Relaxed crystal structures

Au2RuMoO6 (Cmmm), relaxed in r2SCAN:
{"group": "Cmmm", "cell": {"a": 5.743, "b": 11.268, "c": 3.714}, "sites": [["Au", "4e", 0.25, 0.25, 0], ["Ru", "2c", 0.5, 0, 0.5], ["Mo", "2d", 0, 0, 0.5], ["O", "2a", 0, 0, 0], ["O", "2b", 0.5, 0, 0], ["O", "8q", 0.2419, 0.1265, 0.5]]}

Au2RuMoO6 (P21/m), relaxed in r2SCAN:
{"group": "P2_1/m", "cell": {"a": 7.597, "b": 6.135, "c": 8.304, "beta": 121.57}, "sites": [["Ru", "2a", 0, 0, 0], ["Mo", "2e", 0.0495, 0.25, 0.3691], ["Au", "2e", 0.4827, 0.25, 0.1603], ["Au", "2e", 0.5106, 0.25, 0.8], ["O", "2e", 0.176, 0.25, 0.0261], ["O", "2e", 0.819, 0.25, 0.9663], ["O", "2e", 0.2021, 0.25, 0.6185], ["O", "2e", 0.7921, 0.25, 0.3132], ["O", "4f", 0.1076, 0.0152, 0.2773]]}

Au2RuMoO6 (C2), relaxed in r2SCAN:
{"group": "C2", "cell": {"a": 5.271, "b": 9.065, "c": 6.485, "beta": 106.5}, "sites": [["Ru", "2a", 0, 0.33, 0], ["Mo", "2a", 0, 0.6518, 0], ["Au", "2b", 0, 0.1801, 0.5], ["Au", "2b", 0, 0.8156, 0.5], ["O", "4c", 0.425, -0.0009, 0.1603], ["O", "4c", 0.8633, 0.186, 0.1754], ["O", "4c", 0.8745, 0.8029, 0.1767]]}

Au3Ru2O6 (C2/m), relaxed in r2SCAN:
{"group": "C2/m", "cell": {"a": 5.19, "b": 9.048, "c": 6.445, "beta": 105.33}, "sites": [["Ru", "4g", 0, 0.3319, 0], ["Au", "4h", 0, 0.1713, 0.5], ["Au", "2d", 0, 0.5, 0.5], ["O", "4i", 0.4334, 0, 0.1723], ["O", "8j", 0.8755, 0.1807, 0.1723]]}

Au2RuMoO6 (P3), relaxed in r2SCAN:
{"group": "P3", "cell": {"a": 5.172, "c": 34.735}, "sites": [["Ru", "1b", "1/3", "2/3", 0], ["Ru", "1c", "2/3", "1/3", 0.0002], ["O", "3d", 0.3647, -0.001, 0.0313], ["Au", "3d", 0.3398, -0.0004, 0.0904], ["O", "3d", 0.3699, 0.0008, 0.1494], ["Ru", "1b", "1/3", "2/3", 0.1804], ["Ru", "1c", "2/3", "1/3", 0.1804], ["O", "3d", 0.6325, 0.0009, 0.2114], ["Au", "3d", 0.6567, -0.0005, 0.2703], ["O", "3d", 0.6286, -0.0014, 0.3293], ["Ru", "1b", "1/3", "2/3", 0.3607], ["Ru", "1c", "2/3", "1/3", 0.3607], ["O", "3d", 0.3341, 0.0039, 0.389], ["Mo", "1a", 0, 0, 0.4301], ["O", "3d", 0.2631, 0.329, 0.4531], ["Mo", "1b", "1/3", "2/3", 0.4953], ["O", "3d", 0.4093, 0.0001, 0.5178], ["Mo", "1c", "2/3", "1/3", 0.5605], ["O", "3d", 0.9232, 0.6674, 0.5829], ["Mo", "1a", 0, 0, 0.6257], ["O", "3d", 0.0771, 0.3341, 0.6481], ["Mo", "1b", "1/3", "2/3", 0.6909], ["O", "3d", 0.5954, 0.0003, 0.7131], ["Mo", "1c", "2/3", "1/3", 0.7558], ["O", "3d", 0.9616, 0.3207, 0.7795], ["Au", "3d", 0.3056, -0.0269, 0.8405], ["Au", "3d", 0.6672, -0.0063, 0.9059], ["O", "3d", 0.62, 0.001, 0.9695]]}

Au2RuMoO6 (P3), relaxed in r2SCAN:
{"group": "P3", "cell": {"a": 5.297, "c": 45.488}, "sites": [["Ru", "1b", "1/3", "2/3", 0], ["Ru", "1c", "2/3", "1/3", 0], ["O", "3d", 0.6311, -0.0008, 0.0231], ["Au", "3d", 0.6509, 0.0001, 0.0679], ["O", "3d", 0.6243, -0.0006, 0.1129], ["Ru", "1b", "1/3", "2/3", 0.1359], ["Ru", "1c", "2/3", "1/3", 0.136], ["O", "3d", 0.3759, -0.0006, 0.1591], ["Au", "3d", 0.3476, 0, 0.204], ["O", "3d", 0.3764, 0.0008, 0.2489], ["Ru", "1b", "1/3", "2/3", 0.272], ["Ru", "1c", "2/3", "1/3", 0.2721], ["O", "3d", 0.6257, 0.0011, 0.2952], ["Au", "3d", 0.6482, -0.0006, 0.34], ["O", "3d", 0.6196, -0.002, 0.3848], ["Ru", "1b", "1/3", "2/3", 0.4084], ["Ru", "1c", "2/3", "1/3", 0.4084], ["O", "3d", 0.3362, 0.0058, 0.4292], ["Mo", "1a", 0, 0, 0.46], ["O", "3d", 0.2493, 0.3258, 0.4775], ["Mo", "1b", "1/3", "2/3", 0.5091], ["O", "3d", 0.4267, -0.002, 0.5262], ["Mo", "1c", "2/3", "1/3", 0.5583], ["O", "3d", 0.9014, 0.666, 0.5754], ["Mo", "1a", 0, 0, 0.6077], ["O", "3d", 0.0992, 0.333, 0.6248], ["Mo", "1b", "1/3", "2/3", 0.6571], ["O", "3d", 0.5671, -0.0003, 0.6741], ["Mo", "1c", "2/3", "1/3", 0.7065], ["O", "3d", 0.7648, 0.6662, 0.7235], ["Mo", "1a", 0, 0, 0.7558], ["O", "3d", 0.2387, 0.3325, 0.7728], ["Mo", "1b", "1/3", "2/3", 0.8049], ["O", "3d", 0.5995, 0.6139, 0.8228], ["Au", "3d", 0.4789, 0.0012, 0.8703], ["Au", "1a", 0, 0, 0.8923], ["Au", "3d", 0.4151, 0.0002, 0.9289], ["O", "3d", 0.3916, -0.0009, 0.9765]]}

AuRuO3 (C2/m), relaxed in r2SCAN:
{"group": "C2/m", "cell": {"a": 5.278, "b": 8.959, "c": 6.456, "beta": 107.47}, "sites": [["Ru", "4g", 0, 0.3367, 0], ["Au", "4h", 0, 0.1823, 0.5], ["O", "4i", 0.4367, 0, 0.1634], ["O", "8j", 0.8737, 0.1861, 0.1744]]}

Au2RuMoO6 (Pc), relaxed in r2SCAN:
{"group": "Pc", "cell": {"a": 8.537, "b": 5.936, "c": 5.084, "beta": 88.3}, "sites": [["Mo", "2a", 0, 0.1738, 0.25], ["Ru", "2a", 0.271, 0.6477, 0.2451], ["O", "2a", 0.1154, 0.1143, 0.9305], ["O", "2a", 0.1356, 0.3657, 0.409], ["O", "2a", 0.3858, 0.4054, 0.0686], ["O", "2a", 0.3907, 0.1241, 0.627], ["Au", "2a", 0.6242, 0.3815, 0.0905], ["Au", "2a", 0.6274, 0.12, 0.596], ["O", "2a", 0.8627, 0.364, 0.133], ["O", "2a", 0.8727, 0.0879, 0.5487]]}

Au2RuMoO6 (Pm), relaxed in r2SCAN:
{"group": "Pm", "cell": {"a": 7.152, "b": 5.651, "c": 8.685, "beta": 116.57}, "sites": [["Ru", "2c", 0, 0.2256, 0], ["Mo", "1a", 0.0645, 0, 0.3671], ["Au", "1a", 0.5091, 0, 0.188], ["Au", "1a", 0.5071, 0, 0.7971], ["O", "1a", 0.2141, 0, 0.0085], ["O", "1a", 0.7873, 0, 0.9988], ["O", "1a", 0.234, 0, 0.5886], ["O", "1a", 0.8103, 0, 0.3567], ["O", "2c", 0.1103, 0.2445, 0.2605], ["Mo", "1b", 0.9378, 0.5, 0.6411], ["Au", "1b", 0.5073, 0.5, 0.8241], ["Au", "1b", 0.4795, 0.5, 0.2124], ["O", "1b", 0.8173, 0.5, 0.9812], ["O", "1b", 0.1856, 0.5, 0.0163], ["O", "1b", 0.7653, 0.5, 0.4184], ["O", "1b", 0.1984, 0.5, 0.6643], ["O", "2c", 0.8925, 0.246, 0.7404]]}

Au2RuMoO6 (P1), relaxed in r2SCAN:
{"group": "P1", "cell": {"a": 5.164, "b": 5.16, "c": 34.731, "alpha": 90, "beta": 89.99, "gamma": 120.02}, "sites": [["Ru", "1a", 0.3333, 0.6667, 0], ["Ru", "1a", 0.6666, 0.3333, -0.0005], ["O", "1a", 0.6224, 0.001, 0.0302], ["O", "1a", -0.0013, 0.6221, 0.0301], ["O", "1a", 0.3778, 0.3774, 0.0301], ["Au", "1a", 0.6664, 0.0012, 0.0938], ["Au", "1a", 0.0002, 0.6707, 0.0937], ["Au", "1a", 0.331, 0.3302, 0.0937], ["Au", "1a", 0.0018, 0.0002, 0.1586], ["Au", "1a", 0.3331, 0.6685, 0.1588], ["Au", "1a", 0.6654, 0.3316, 0.1589], ["O", "1a", 0.9556, 0.0006, 0.2222], ["O", "1a", 0.3348, 0.625, 0.2226], ["O", "1a", 0.7109, 0.3789, 0.2226], ["Ru", "1a", 0.001, 0.3346, 0.2528], ["Ru", "1a", 0.6678, 0.6683, 0.2528], ["O", "1a", 0.7048, 0.0008, 0.2846], ["O", "1a", 0.3334, 0.3669, 0.2842], ["O", "1a", 0.9676, 0.6366, 0.2842], ["Au", "1a", 0.667, 0.0012, 0.3432], ["Au", "1a", 0.9979, 0.6598, 0.3431], ["Au", "1a", 0.3386, 0.3431, 0.3431], ["O", "1a", 0.6253, 0.0013, 0.4017], ["O", "1a", 0.0035, 0.6321, 0.4019], ["O", "1a", 0.3731, 0.3737, 0.402], ["Ru", "1a", 0.334, 0.6685, 0.4334], ["Ru", "1a", 0.6684, 0.3356, 0.4336], ["O", "1a", 0.3336, 0.0061, 0.4619], ["O", "1a", 0.9964, 0.3292, 0.4619], ["O", "1a", 0.6728, 0.6697, 0.4618], ["Mo", "1a", 0.001, 0.0017, 0.5026], ["O", "1a", 0.2643, 0.3313, 0.5259], ["O", "1a", 0.6717, 0.9355, 0.5259], ["O", "1a", 0.0671, 0.7382, 0.5259], ["Mo", "1a", 0.334, 0.6682, 0.5674], ["O", "1a", 0.4099, 0.0022, 0.5903], ["O", "1a", 0.0004, 0.4104, 0.5904], ["O", "1a", 0.5917, 0.5927, 0.5904], ["Mo", "1a", 0.667, 0.3346, 0.6324], ["O", "1a", 0.9241, 0.6691, 0.6553], ["O", "1a", 0.3329, 0.2575, 0.6553], ["O", "1a", 0.7442, 0.0776, 0.6553], ["Mo", "1a", 0.0003, 0.001, 0.6974], ["O", "1a", 0.0773, 0.3356, 0.7202], ["O", "1a", 0.666, 0.7438, 0.7203], ["O", "1a", 0.2575, 0.9243, 0.7202], ["Mo", "1a", 0.3333, 0.6674, 0.7624], ["O", "1a", 0.5948, 0.002, 0.785], ["O", "1a", -0.0007, 0.5948, 0.7851], ["O", "1a", 0.406, 0.4061, 0.7851], ["Mo", "1a", 0.6669, 0.334, 0.827], ["O", "1a", 0.9625, 0.3168, 0.8508], ["O", "1a", 0.6841, 0.6473, 0.8508], ["O", "1a", 0.3537, 0.0379, 0.8508], ["Au", "1a", 0.332, -0.0017, 0.9097], ["Au", "1a", 0.0021, 0.3347, 0.9097], ["Au", "1a", 0.6657, 0.6684, 0.9097], ["O", "1a", 0.3647, -0.0019, 0.9683], ["O", "1a", 0.0018, 0.3668, 0.9684], ["O", "1a", 0.6327, 0.6353, 0.9684]]}

Au3Ru2Mo3O15 (P3), relaxed in r2SCAN:
{"group": "P3", "cell": {"a": 5.101, "c": 12.977}, "sites": [["Ru", "1b", "1/3", "2/3", 0], ["Ru", "1c", "2/3", "1/3", -0.0012], ["O", "3d", 0.3323, 0.0049, 0.0772], ["Mo", "1a", 0, 0, 0.1867], ["O", "3d", 0.2701, 0.331, 0.2494], ["Mo", "1b", "1/3", "2/3", 0.3612], ["O", "3d", 0.3978, 0.0011, 0.4225], ["Mo", "1c", "2/3", "1/3", 0.5349], ["O", "3d", 0.3514, 0.3193, 0.5987], ["Au", "3d", 0.6648, -0.0022, 0.7566], ["O", "3d", 0.6314, -0.0027, 0.9137]]}

Au2RuMoO6 (P21/m), relaxed in r2SCAN+U:
{"group": "P2_1/m", "cell": {"a": 7.58, "b": 6.148, "c": 8.309, "beta": 121.54}, "sites": [["Ru", "2a", 0, 0, 0], ["Mo", "2e", 0.0491, 0.25, 0.3659], ["Au", "2e", 0.484, 0.25, 0.1614], ["Au", "2e", 0.5119, 0.25, 0.8024], ["O", "2e", 0.1763, 0.25, 0.0226], ["O", "2e", 0.8202, 0.25, 0.9778], ["O", "2e", 0.2047, 0.25, 0.6144], ["O", "2e", 0.7937, 0.25, 0.3166], ["O", "4f", 0.1113, 0.0143, 0.2776]]}

Au2RuMoO6 (P3), relaxed in r2SCAN+U:
{"group": "P3", "cell": {"a": 5.171, "c": 34.651}, "sites": [["Ru", "1b", "1/3", "2/3", -0.0009], ["Ru", "1c", "2/3", "1/3", 0], ["O", "3d", 0.6257, 0.0057, 0.0304], ["Au", "3d", 0.6696, -0.0029, 0.0936], ["Au", "3d", 0.3302, 0.0022, 0.1589], ["O", "3d", 0.3746, -0.0048, 0.222], ["Ru", "1b", "1/3", "2/3", 0.2524], ["Ru", "1c", "2/3", "1/3", 0.2533], ["O", "3d", 0.64, -0.0037, 0.2843], ["Au", "3d", 0.6538, -0.0003, 0.3429], ["O", "3d", 0.6325, 0.0023, 0.4018], ["Ru", "1b", "1/3", "2/3", 0.4327], ["Ru", "1c", "2/3", "1/3", 0.4339], ["O", "3d", 0.3354, 0.0113, 0.462], ["Mo", "1a", 0, 0, 0.5023], ["O", "3d", 0.2615, 0.3294, 0.5258], ["Mo", "1b", "1/3", "2/3", 0.5672], ["O", "3d", 0.4106, 0.0003, 0.5903], ["Mo", "1c", "2/3", "1/3", 0.6322], ["O", "3d", 0.9221, 0.6676, 0.6552], ["Mo", "1a", 0, 0, 0.6972], ["O", "3d", 0.0785, 0.3343, 0.7202], ["Mo", "1b", "1/3", "2/3", 0.7622], ["O", "3d", 0.5934, 0.001, 0.7851], ["Mo", "1c", "2/3", "1/3", 0.8269], ["O", "3d", 0.962, 0.3166, 0.851], ["Au", "3d", 0.3354, -0.0002, 0.9098], ["O", "3d", 0.3591, 0.0013, 0.9681]]}

Au2RuMoO6 (P-1), relaxed in r2SCAN:
{"group": "P-1", "cell": {"a": 4.985, "b": 5.705, "c": 18.257, "alpha": 92.61, "beta": 95.12, "gamma": 90.01}, "sites": [["Au", "2i", 0.2273, 0.3666, 0.4215], ["Au", "2i", 0.2268, 0.8664, 0.4298], ["Au", "2i", 0.2702, 0.3804, 0.5648], ["Au", "2i", 0.2709, 0.8805, 0.5727], ["Ru", "2i", 0.1969, 0.1129, 0.8816], ["Ru", "2i", 0.2421, 0.6469, 0.0006], ["Mo", "2i", 0.1726, 0.5725, 0.7566], ["Mo", "2i", 0.3445, 0.0553, 0.2509], ["O", "2i", 0.0106, 0.8848, 0.8093], ["O", "2i", 0.0545, 0.3676, 0.8178], ["O", "2i", 0.0907, 0.4084, 0.0535], ["O", "2i", 0.0998, 0.8689, 0.0649], ["O", "2i", 0.1605, 0.3303, 0.3017], ["O", "2i", 0.2344, 0.8544, 0.3107], ["O", "2i", 0.2643, 0.3925, 0.6824], ["O", "2i", 0.3394, 0.8768, 0.9379], ["O", "2i", 0.3428, 0.8636, 0.6903], ["O", "2i", 0.4004, 0.374, 0.9428], ["O", "2i", 0.4888, 0.6548, 0.8028], ["O", "2i", 0.4916, 0.8868, 0.1791]]}

Au2RuMoO6 (P-1), relaxed in r2SCAN+U:
{"group": "P-1", "cell": {"a": 4.982, "b": 5.709, "c": 18.238, "alpha": 92.64, "beta": 95.45, "gamma": 90.1}, "sites": [["Au", "2i", 0.2266, 0.3678, 0.4217], ["Au", "2i", 0.2273, 0.8683, 0.43], ["Au", "2i", 0.27, 0.3794, 0.565], ["Au", "2i", 0.2718, 0.8793, 0.5729], ["Ru", "2i", 0.2014, 0.1151, 0.8828], ["Ru", "2i", 0.2347, 0.6452, -0.0016], ["Mo", "2i", 0.1743, 0.5721, 0.7555], ["Mo", "2i", 0.3412, 0.0556, 0.2498], ["O", "2i", 0.0118, 0.8852, 0.809], ["O", "2i", 0.0572, 0.3694, 0.8169], ["O", "2i", 0.0947, 0.402, 0.0572], ["O", "2i", 0.0973, 0.8693, 0.0642], ["O", "2i", 0.1584, 0.3329, 0.3026], ["O", "2i", 0.2355, 0.8592, 0.3118], ["O", "2i", 0.2653, 0.3883, 0.6819], ["O", "2i", 0.3545, 0.8764, 0.9368], ["O", "2i", 0.3438, 0.8597, 0.6897], ["O", "2i", 0.3957, 0.369, 0.9443], ["O", "2i", 0.4929, 0.6575, 0.8018], ["O", "2i", 0.4888, 0.8832, 0.18]]}
